Relaxed structures from a DFT study of Zr(NMe2)4 adsorbed on dried amorphous SiO2, with strained, exposed Si and 1.4 free OH per nm²

They can include metastable forms and reference structures, such as a clean host or a free molecule. Learned potentials proposed many of the starting structures, and made any amorphous part.

A slab (C8H32N4O58Si29Zr), relaxed in r2SCAN+rVV10 with the first 34 atoms held:
132
Lattice="12.0481 0 0 -0.1842 12.0409 0 0 0 34" pbc="T T F"
H 6.495 8.504 5
H 1.397 2.37 5.221
H 5.891 4.253 5.189
H 11.44 11.547 5.236
O 0.269 11.591 5.618
O 0.771 2.226 5.933
O 8.161 3.645 6.092
H 10.633 4.226 6.212
Si 6.606 3.958 6.436
Si 6.571 8.685 6.449
Si 0.771 0.764 6.654
O 7.192 10.182 6.744
H 2.94 4.14 6.884
Si 9.444 3.98 7.027
O 5.941 2.668 7.147
O 7.549 7.546 7.092
O 5.076 8.57 7.086
O 2.237 0.405 7.21
O 6.488 5.182 7.481
O 9.145 0.083 7.704
O 11.695 0.874 7.784
O 9.067 5.368 7.81
O 3.884 10.753 7.875
O 9.703 2.679 7.951
Si 7.654 6.183 7.968
Si 7.948 10.878 8
Si 3.326 0.06 8.346
Si 10.2 1.178 8.301
Si 4.285 9.267 8.312
O 8.806 9.659 8.647
O 2.967 8.441 8.835
O 6.863 11.426 9.101
O 5.329 9.28 9.562
O 2.308 11.819 9.685
Si 2.918 4.255 8.367
O 2.975 5.854 8.518
Si 5.341 2.518 8.645
O 4.49 1.141 8.656
O 4.291 3.684 9.004
O 1.686 3.585 9.231
O 7.367 6.471 9.526
Si 2.88 7.027 9.593
O 6.585 2.701 9.666
O 10.31 1.031 9.897
Si 9.261 9.546 10.207
O 1.456 6.82 10.343
O 10.772 10.031 10.467
O 4.177 7.054 10.585
O 9.072 8.038 10.739
Si 7.139 11.58 10.676
Si 1.294 3.233 10.789
O 9.09 3.16 10.845
Si 7.563 2.58 10.949
Si 5.061 8.39 10.925
O 11.749 2.972 10.973
Si 7.782 7.088 10.951
O 8.246 10.479 11.046
O 7.879 0.993 11.075
Si 10.355 2.134 11.091
Si 2.074 0.257 11.18
O 2.106 1.896 11.268
O 6.497 7.935 11.526
O 0.37 11.846 11.498
O 1.699 4.558 11.689
O 5.871 11.455 11.663
Si 1.222 6.121 11.784
Si 11.45 10.587 11.84
O 8.174 5.962 12.017
O 4.197 9.241 11.98
O 6.857 3.139 12.274
O 0.402 9.395 12.338
O 2.884 11.593 12.266
O 11.748 6.161 12.35
O 10.223 1.339 12.49
O 2.012 7.153 12.797
O 10.287 10.972 12.897
Si 3.624 10.343 13.011
Si 6.153 11.838 13.247
Si 1.275 8.514 13.374
Si 9.461 0.207 13.459
O 7.758 11.469 13.534
Si 8.337 5.759 13.622
O 6.177 1.315 13.712
Si 7.244 2.751 13.854
Si 11.397 6.44 13.931
H 6.826 7.377 13.853
O 2.483 9.51 13.899
O 4.897 10.932 13.887
O 8.152 4.228 14.037
O 9.802 6.353 14.096
O 8.579 1.778 14.189
O 7.212 6.673 14.382
O 0.12 7.853 14.365
H 0.086 0.148 14.734
H 11.37 1.736 14.916
O -0.041 5.268 14.894
H 0.892 5.351 15.1
N 10.06 0.087 15.19
H 10.732 10.176 15.166
C 11.394 0.719 15.307
H 4.995 1.549 15.444
H 9.006 10.233 15.55
N 6.635 2.898 15.611
H 4.545 3.233 15.728
H 10.112 3.532 15.707
C 9.96 10.74 15.694
C 5.27 2.449 15.976
H 6.181 4.942 16.017
H 5.366 11.537 16.139
Zr 8.391 1.353 16.206
H 7.865 4.509 16.287
H 11.704 0.742 16.355
C 6.847 4.153 16.376
C 10.26 3.55 16.79
H 6.207 10.124 16.782
H 10.206 10.753 16.759
H 11.331 3.414 16.981
C 5.948 11.173 16.982
H 5.221 2.273 17.055
H 9.987 4.558 17.13
N 7.133 11.976 17.184
H 6.628 3.961 17.43
N 9.461 2.532 17.459
H 5.307 11.192 17.875
H 8.16 10.446 18.223
C 7.911 11.511 18.32
H 9.051 0.008 18.397
C 9.54 2.653 18.898
H 9.233 3.658 19.218
H 10.566 2.497 19.261
H 7.379 11.654 19.271
H 8.888 1.934 19.395

A slab (C8H32N4O58Si29Zr), relaxed in r2SCAN+rVV10 with the first 34 atoms held:
132
Lattice="12.0481 0 0 -0.1842 12.0409 0 0 0 34" pbc="T T F"
H 6.495 8.504 5
H 1.397 2.37 5.221
H 5.891 4.253 5.189
H 11.44 11.547 5.236
O 0.269 11.591 5.618
O 0.771 2.226 5.933
O 8.161 3.645 6.092
H 10.633 4.226 6.212
Si 6.606 3.958 6.436
Si 6.571 8.685 6.449
Si 0.771 0.764 6.654
O 7.192 10.182 6.744
H 2.94 4.14 6.884
Si 9.444 3.98 7.027
O 5.941 2.668 7.147
O 7.549 7.546 7.092
O 5.076 8.57 7.086
O 2.237 0.405 7.21
O 6.488 5.182 7.481
O 9.145 0.083 7.704
O 11.695 0.874 7.784
O 9.067 5.368 7.81
O 3.884 10.753 7.875
O 9.703 2.679 7.951
Si 7.654 6.183 7.968
Si 7.948 10.878 8
Si 3.326 0.06 8.346
Si 10.2 1.178 8.301
Si 4.285 9.267 8.312
O 8.806 9.659 8.647
O 2.967 8.441 8.835
O 6.863 11.426 9.101
O 5.329 9.28 9.562
O 2.308 11.819 9.685
Si 2.923 4.257 8.366
O 2.993 5.856 8.509
Si 5.342 2.517 8.645
O 4.492 1.139 8.656
O 4.292 3.68 9.006
O 1.687 3.593 9.232
O 7.364 6.472 9.524
Si 2.884 7.024 9.588
O 6.586 2.698 9.668
O 10.314 1.031 9.898
Si 9.259 9.545 10.208
O 1.458 6.802 10.325
O 10.769 10.03 10.47
O 4.177 7.056 10.586
O 9.07 8.037 10.739
Si 7.138 11.582 10.677
Si 1.296 3.237 10.788
O 9.094 3.161 10.843
Si 7.566 2.58 10.948
Si 7.779 7.089 10.949
Si 5.059 8.392 10.926
O 11.751 2.974 10.981
O 8.24 10.477 11.046
O 7.885 0.993 11.074
Si 10.357 2.133 11.091
Si 2.071 0.257 11.179
O 2.106 1.896 11.265
O 6.495 7.935 11.527
O 0.366 11.85 11.495
O 1.696 4.556 11.695
O 5.866 11.468 11.66
Si 1.224 6.124 11.777
Si 11.447 10.59 11.841
O 8.168 5.957 12.011
O 4.199 9.246 11.981
O 6.866 3.141 12.275
O 11.74 6.165 12.32
O 2.879 11.593 12.268
O 0.393 9.404 12.355
O 10.225 1.349 12.498
O 2.008 7.172 12.77
O 10.279 10.982 12.892
Si 3.619 10.343 13.013
Si 6.147 11.845 13.246
Si 1.272 8.512 13.379
Si 9.454 0.209 13.46
O 7.752 11.473 13.528
Si 8.343 5.761 13.615
O 6.18 1.322 13.717
H 6.801 7.349 13.845
Si 7.252 2.755 13.856
Si 11.407 6.44 13.906
O 2.481 9.511 13.902
O 4.892 10.94 13.886
O 8.181 4.225 14.031
O 9.806 6.368 14.077
O 8.584 1.775 14.197
O 7.213 6.663 14.38
O 0.114 7.843 14.363
H 11.947 4.391 14.563
H 0.07 0.084 14.756
O 0.076 5.296 14.829
H 11.381 1.681 14.948
H 10.674 10.135 15.145
N 10.04 0.061 15.196
C 11.385 0.661 15.331
H 4.987 1.582 15.438
H 8.949 10.219 15.529
N 6.645 2.91 15.611
H 4.559 3.271 15.732
H 10.056 3.537 15.699
C 9.912 10.705 15.681
C 5.274 2.477 15.974
H 6.204 4.955 16.023
Zr 8.379 1.343 16.211
H 5.327 11.567 16.15
H 7.887 4.514 16.282
H 11.689 0.673 16.38
C 6.868 4.162 16.376
H 10.158 10.699 16.747
C 10.26 3.538 16.774
H 6.149 10.142 16.791
H 11.338 3.394 16.926
C 5.906 11.195 16.991
H 5.224 2.296 17.052
H 10.008 4.542 17.14
N 7.104 11.98 17.185
H 6.654 3.969 17.432
N 9.478 2.514 17.453
H 5.271 11.224 17.887
H 8.121 10.437 18.215
C 7.887 11.505 18.313
H 8.852 12.029 18.379
C 9.603 2.619 18.89
H 10.64 2.458 19.218
H 9.307 3.62 19.231
H 7.369 11.657 19.27
H 8.967 1.895 19.399

A slab (C8H32N4O58Si29Zr), relaxed in r2SCAN+rVV10 with the first 34 atoms held:
132
Lattice="12.0481 0 0 -0.1842 12.0409 0 0 0 34" pbc="T T F"
H 6.495 8.504 5
H 1.397 2.37 5.221
H 5.891 4.253 5.189
H 11.44 11.547 5.236
O 0.269 11.591 5.618
O 0.771 2.226 5.933
O 8.161 3.645 6.092
H 10.633 4.226 6.212
Si 6.606 3.958 6.436
Si 6.571 8.685 6.449
Si 0.771 0.764 6.654
O 7.192 10.182 6.744
H 2.94 4.14 6.884
Si 9.444 3.98 7.027
O 5.941 2.668 7.147
O 7.549 7.546 7.092
O 5.076 8.57 7.086
O 2.237 0.405 7.21
O 6.488 5.182 7.481
O 9.145 0.083 7.704
O 11.695 0.874 7.784
O 9.067 5.368 7.81
O 3.884 10.753 7.875
O 9.703 2.679 7.951
Si 7.654 6.183 7.968
Si 7.948 10.878 8
Si 3.326 0.06 8.346
Si 10.2 1.178 8.301
Si 4.285 9.267 8.312
O 8.806 9.659 8.647
O 2.967 8.441 8.835
O 6.863 11.426 9.101
O 5.329 9.28 9.562
O 2.308 11.819 9.685
Si 3.007 4.287 8.349
Si 5.365 2.499 8.638
O 3.074 5.878 8.553
O 4.487 1.141 8.665
O 4.355 3.692 9.014
O 1.759 3.597 9.144
O 7.269 6.435 9.521
O 6.654 2.635 9.596
Si 2.839 7.043 9.617
O 10.324 1.043 9.881
Si 9.094 9.437 10.243
O 1.393 6.764 10.298
O 10.596 9.854 10.554
O 11.725 3.163 10.669
Si 1.28 3.28 10.663
O 4.038 7.156 10.712
Si 7.657 2.506 10.847
O 9.138 3.179 10.81
O 8.906 7.929 10.777
Si 7.103 11.577 10.767
O 0.179 11.76 10.896
Si 1.848 0.288 11.036
O 8.007 0.943 10.981
Si 10.451 2.221 10.975
Si 7.577 7.029 10.989
Si 4.95 8.487 10.971
O 8.074 10.347 11.11
O 1.927 1.894 11.213
O 1.712 4.52 11.636
O 6.356 7.961 11.551
Si 11.669 10.419 11.588
Si 1.13 6.035 11.726
O 0.662 9.2 11.856
O 4.115 9.462 11.968
O 5.984 11.644 11.995
O 6.919 3.048 12.142
O 7.819 5.879 12.084
O 11.625 6 12.214
O 2.351 11.545 12.248
O 10.635 1.493 12.396
O 1.885 6.999 12.819
Si 3.238 10.41 12.961
O 11.187 10.959 13.027
Si 1.131 8.409 13.198
Si 10.464 0.227 13.401
Si 5.827 0.051 13.561
O 8.832 11.686 13.648
Si 7.157 2.773 13.729
Si 8.008 5.754 13.698
H 7.387 9.768 13.74
Si 11.184 6.361 13.761
O 4.207 11.354 13.842
O 5.877 1.649 13.908
O 2.252 9.42 13.85
O 9.604 6.074 13.957
O 11.834 7.888 14.005
O 7.3 4.37 14.213
O 8.383 2.059 14.399
H 5.766 9.386 14.375
O 7.275 6.956 14.513
H 0.237 2.483 14.595
H 10.554 2.878 14.609
C 6.725 9.869 14.596
H 6.343 6.812 14.69
O 11.888 5.367 14.841
H 9.442 9.45 14.886
N 6.518 11.304 14.912
N 10.986 0.84 14.98
H 0.763 5.534 15.038
C 11.324 2.275 15.078
H 0.968 0.283 15.251
H 7.168 9.369 15.453
Zr 8.684 0.303 15.613
H 11.658 11.033 15.568
C 12.027 0.057 15.67
C 9.633 9.413 15.959
H 11.396 2.556 16.131
H 10.704 9.204 16.099
H 4.783 10.808 16.07
C 5.703 11.39 16.155
H 5.636 0.387 16.375
H 8.765 3.418 16.363
H 9.089 8.551 16.374
N 9.254 10.659 16.609
H 12.034 0.313 16.732
H 6.295 10.981 16.979
N 8.264 1.574 17.233
C 8.361 3.02 17.292
H 7.377 3.486 17.46
H 10.796 10.375 18.022
C 9.727 10.632 17.982
H 9.009 3.339 18.122
C 7.732 1.08 18.489
H 9.601 11.599 18.468
H 7.452 12.034 18.492
H 9.2 9.873 18.581
H 6.734 1.502 18.692
H 8.372 1.354 19.343
